Relaxed structures from a DFT study of atomic H adsorbed on Rh(111) precovered with 3.0 PF3 per nm²

They can include metastable forms and reference structures, such as a clean host or a free molecule. Learned potentials proposed many of the starting structures, and made any amorphous part.

A slab (F9HP3Rh64), relaxed in rev-vdW-DF2 with the first 32 atoms held:
77
Lattice="10.7803 0 0 -5.3901 9.336 0 0 0 22.5" pbc="T T F"
Rh 0 1.556 6
Rh 2.695 1.556 6
Rh 5.39 1.556 6
Rh 8.085 1.556 6
Rh -1.347 3.89 6
Rh 1.347 3.89 6
Rh 4.043 3.89 6
Rh 6.738 3.89 6
Rh -2.695 6.224 6
Rh 0 6.224 6
Rh 2.695 6.224 6
Rh 5.39 6.224 6
Rh -4.043 8.558 6
Rh -1.348 8.558 6
Rh 1.348 8.558 6
Rh 4.043 8.558 6
Rh 1.347 0.778 8.2
Rh 4.043 0.778 8.2
Rh 6.738 0.778 8.2
Rh 9.433 0.778 8.2
Rh 0 3.112 8.2
Rh 2.695 3.112 8.2
Rh 5.39 3.112 8.2
Rh 8.085 3.112 8.2
Rh -1.347 5.446 8.2
Rh 1.347 5.446 8.2
Rh 4.043 5.446 8.2
Rh 6.738 5.446 8.2
Rh -2.695 7.78 8.2
Rh 0 7.78 8.2
Rh 2.695 7.78 8.2
Rh 5.39 7.78 8.2
Rh -0.002 0.003 10.378
Rh 2.681 0.004 10.377
Rh 5.377 0.007 10.361
Rh 8.09 0.006 10.369
Rh -1.347 2.343 10.379
Rh 1.343 2.336 10.358
Rh 4.034 2.343 10.377
Rh 6.735 2.34 10.358
Rh -0.007 4.664 10.379
Rh 2.692 4.666 10.38
Rh 5.383 4.672 10.381
Rh 8.079 4.671 10.379
Rh -1.354 7.001 10.358
Rh 1.345 6.995 10.369
Rh 4.041 7.003 10.365
Rh 6.732 7.006 10.38
Rh 5.392 1.547 12.525
Rh -0.008 1.564 12.525
Rh 2.686 1.559 12.523
Rh 8.064 1.562 12.526
Rh 1.34 3.893 12.526
Rh 6.731 3.889 12.525
Rh -2.699 6.233 12.526
Rh -0.017 6.239 12.529
Rh 2.675 6.22 12.547
Rh 5.386 6.224 12.526
Rh -1.338 8.56 12.523
Rh 1.308 8.58 12.551
Rh 4.037 8.577 12.552
Rh -1.354 3.895 12.705
Rh 4.038 3.889 12.702
Rh -4.047 8.562 12.699
H 2.659 7.809 13.528
P -1.362 3.899 14.842
P 4.031 3.877 14.84
P -4.075 8.57 14.836
F 0.608 0.416 15.606
F 3.324 2.693 15.608
F 8.758 2.698 15.62
F 5.403 3.847 15.619
F 0.011 3.929 15.621
F -2.072 5.073 15.62
F 3.366 5.069 15.629
F 6.023 7.375 15.608
F -2.713 8.586 15.63

A slab (F9HP3Rh64), relaxed in rev-vdW-DF2 with the first 32 atoms held:
77
Lattice="10.7803 0 0 -5.3901 9.336 0 0 0 22.5" pbc="T T F"
Rh 0 1.556 6
Rh 2.695 1.556 6
Rh 5.39 1.556 6
Rh 8.085 1.556 6
Rh -1.347 3.89 6
Rh 1.347 3.89 6
Rh 4.043 3.89 6
Rh 6.738 3.89 6
Rh -2.695 6.224 6
Rh 0 6.224 6
Rh 2.695 6.224 6
Rh 5.39 6.224 6
Rh -4.043 8.558 6
Rh -1.348 8.558 6
Rh 1.348 8.558 6
Rh 4.043 8.558 6
Rh 1.347 0.778 8.2
Rh 4.043 0.778 8.2
Rh 6.738 0.778 8.2
Rh 9.433 0.778 8.2
Rh 0 3.112 8.2
Rh 2.695 3.112 8.2
Rh 5.39 3.112 8.2
Rh 8.085 3.112 8.2
Rh -1.347 5.446 8.2
Rh 1.347 5.446 8.2
Rh 4.043 5.446 8.2
Rh 6.738 5.446 8.2
Rh -2.695 7.78 8.2
Rh 0 7.78 8.2
Rh 2.695 7.78 8.2
Rh 5.39 7.78 8.2
Rh 2.688 0.002 10.381
Rh 5.384 0.003 10.379
Rh 1.347 2.335 10.358
Rh 4.039 2.338 10.378
Rh 6.729 2.334 10.357
Rh 9.43 2.328 10.363
Rh 0.003 4.676 10.369
Rh 2.692 4.673 10.378
Rh 5.375 4.673 10.38
Rh 8.071 4.677 10.362
Rh -1.351 7.007 10.357
Rh 1.347 7.01 10.38
Rh 4.036 7.003 10.358
Rh 6.73 7.011 10.378
Rh 2.687 9.332 10.378
Rh 5.387 9.334 10.378
Rh -0.021 1.567 12.519
Rh 2.678 1.564 12.522
Rh 5.384 1.566 12.525
Rh 8.08 1.577 12.526
Rh 6.75 3.893 12.523
Rh -2.706 6.219 12.524
Rh 2.698 6.239 12.523
Rh 5.379 6.23 12.523
Rh -1.353 8.558 12.525
Rh 4.036 8.563 12.526
Rh -1.383 3.884 12.554
Rh 1.344 3.879 12.565
Rh -0.025 6.243 12.555
Rh 4.04 3.895 12.701
Rh -4.049 8.563 12.706
Rh 1.342 8.567 12.704
H -0.003 4.654 13.522
P 4.011 3.895 14.839
P -4.059 8.565 14.842
P 1.336 8.591 14.842
F 0.641 0.414 15.619
F 6.004 0.43 15.608
F 3.337 2.697 15.612
F 5.374 3.918 15.63
F 3.299 5.074 15.609
F 0.69 7.391 15.634
F 6.035 7.374 15.618
F -2.689 8.566 15.625
F 2.709 8.643 15.618

A slab (F9HP3Rh64), relaxed in rev-vdW-DF2 with the first 32 atoms held:
77
Lattice="10.7803 0 0 -5.3901 9.336 0 0 0 22.5" pbc="T T F"
Rh 0 1.556 6
Rh 2.695 1.556 6
Rh 5.39 1.556 6
Rh 8.085 1.556 6
Rh -1.347 3.89 6
Rh 1.347 3.89 6
Rh 4.043 3.89 6
Rh 6.738 3.89 6
Rh -2.695 6.224 6
Rh 0 6.224 6
Rh 2.695 6.224 6
Rh 5.39 6.224 6
Rh -4.043 8.558 6
Rh -1.348 8.558 6
Rh 1.348 8.558 6
Rh 4.043 8.558 6
Rh 1.347 0.778 8.2
Rh 4.043 0.778 8.2
Rh 6.738 0.778 8.2
Rh 9.433 0.778 8.2
Rh 0 3.112 8.2
Rh 2.695 3.112 8.2
Rh 5.39 3.112 8.2
Rh 8.085 3.112 8.2
Rh -1.347 5.446 8.2
Rh 1.347 5.446 8.2
Rh 4.043 5.446 8.2
Rh 6.738 5.446 8.2
Rh -2.695 7.78 8.2
Rh 0 7.78 8.2
Rh 2.695 7.78 8.2
Rh 5.39 7.78 8.2
Rh -0.002 0.008 10.376
Rh 2.689 0.007 10.36
Rh 5.38 0.002 10.359
Rh 8.085 0.002 10.365
Rh -1.348 2.339 10.377
Rh 1.336 2.332 10.378
Rh 4.03 2.346 10.374
Rh 6.74 2.343 10.361
Rh 0 4.67 10.36
Rh 2.693 4.662 10.378
Rh 5.378 4.668 10.378
Rh 8.079 4.677 10.378
Rh -1.361 6.997 10.375
Rh 1.343 7.001 10.369
Rh 4.048 7.007 10.368
Rh 6.733 7.001 10.381
Rh 2.696 1.546 12.522
Rh 5.394 1.547 12.52
Rh 8.058 1.572 12.527
Rh -1.353 3.898 12.522
Rh 1.328 3.909 12.525
Rh 6.739 3.883 12.522
Rh -0.004 6.227 12.528
Rh 2.676 6.221 12.545
Rh 5.377 6.234 12.528
Rh -4.049 8.565 12.523
Rh -1.35 8.574 12.519
Rh 4.049 8.565 12.548
Rh 1.307 8.583 12.553
Rh -0.007 1.563 12.703
Rh 4.038 3.89 12.702
Rh -2.699 6.232 12.704
H 2.665 7.809 13.523
P -0.061 1.573 14.841
P 4.036 3.831 14.839
P -2.692 6.26 14.842
F 0.808 0.531 15.644
F 9.353 1.336 15.591
F 3.438 2.574 15.585
F 0.384 2.87 15.621
F 5.406 3.898 15.62
F -2.341 4.942 15.634
F 6.771 6.636 15.623
F -1.712 7.233 15.603
F 3.273 4.944 15.653

A slab (F9HP3Rh64), relaxed in rev-vdW-DF2 with the first 32 atoms held:
77
Lattice="10.7803 0 0 -5.3901 9.336 0 0 0 22.5" pbc="T T F"
Rh 0 1.556 6
Rh 2.695 1.556 6
Rh 5.39 1.556 6
Rh 8.085 1.556 6
Rh -1.347 3.89 6
Rh 1.347 3.89 6
Rh 4.043 3.89 6
Rh 6.738 3.89 6
Rh -2.695 6.224 6
Rh 0 6.224 6
Rh 2.695 6.224 6
Rh 5.39 6.224 6
Rh -4.043 8.558 6
Rh -1.348 8.558 6
Rh 1.348 8.558 6
Rh 4.043 8.558 6
Rh 1.347 0.778 8.2
Rh 4.043 0.778 8.2
Rh 6.738 0.778 8.2
Rh 9.433 0.778 8.2
Rh 0 3.112 8.2
Rh 2.695 3.112 8.2
Rh 5.39 3.112 8.2
Rh 8.085 3.112 8.2
Rh -1.347 5.446 8.2
Rh 1.347 5.446 8.2
Rh 4.043 5.446 8.2
Rh 6.738 5.446 8.2
Rh -2.695 7.78 8.2
Rh 0 7.78 8.2
Rh 2.695 7.78 8.2
Rh 5.39 7.78 8.2
Rh -0.006 0.01 10.377
Rh 2.688 0 10.36
Rh 5.388 0.013 10.376
Rh 8.084 -0.001 10.36
Rh 1.34 2.331 10.375
Rh 4.042 2.338 10.381
Rh 6.728 2.335 10.379
Rh 9.428 2.332 10.378
Rh -0.003 4.668 10.359
Rh 2.694 4.662 10.361
Rh 5.387 4.678 10.376
Rh 8.076 4.661 10.361
Rh -1.354 7.01 10.362
Rh 1.347 7.01 10.369
Rh 4.045 7.008 10.376
Rh 6.719 7.007 10.379
Rh 2.683 1.558 12.524
Rh 8.073 1.559 12.523
Rh -1.363 3.911 12.528
Rh 1.34 3.898 12.515
Rh 4.015 3.901 12.523
Rh 6.745 3.896 12.524
Rh -2.68 6.225 12.519
Rh -4.037 8.56 12.523
Rh -1.376 8.557 12.522
Rh 4.028 8.575 12.52
Rh -0.035 6.218 12.556
Rh 2.692 6.212 12.561
Rh 1.344 8.572 12.554
Rh -0.009 1.564 12.709
Rh 5.378 1.56 12.701
Rh 5.387 6.228 12.702
H 1.345 6.981 13.524
P 5.371 1.546 14.84
P 0.015 1.599 14.846
P 5.323 6.251 14.839
F 5.688 0.209 15.613
F 0.938 0.585 15.627
F 9.461 1.333 15.643
F 4.052 1.929 15.617
F 6.365 2.485 15.625
F 0.458 2.91 15.601
F 4.672 5.041 15.615
F 4.558 7.411 15.588
F 6.671 6.325 15.654
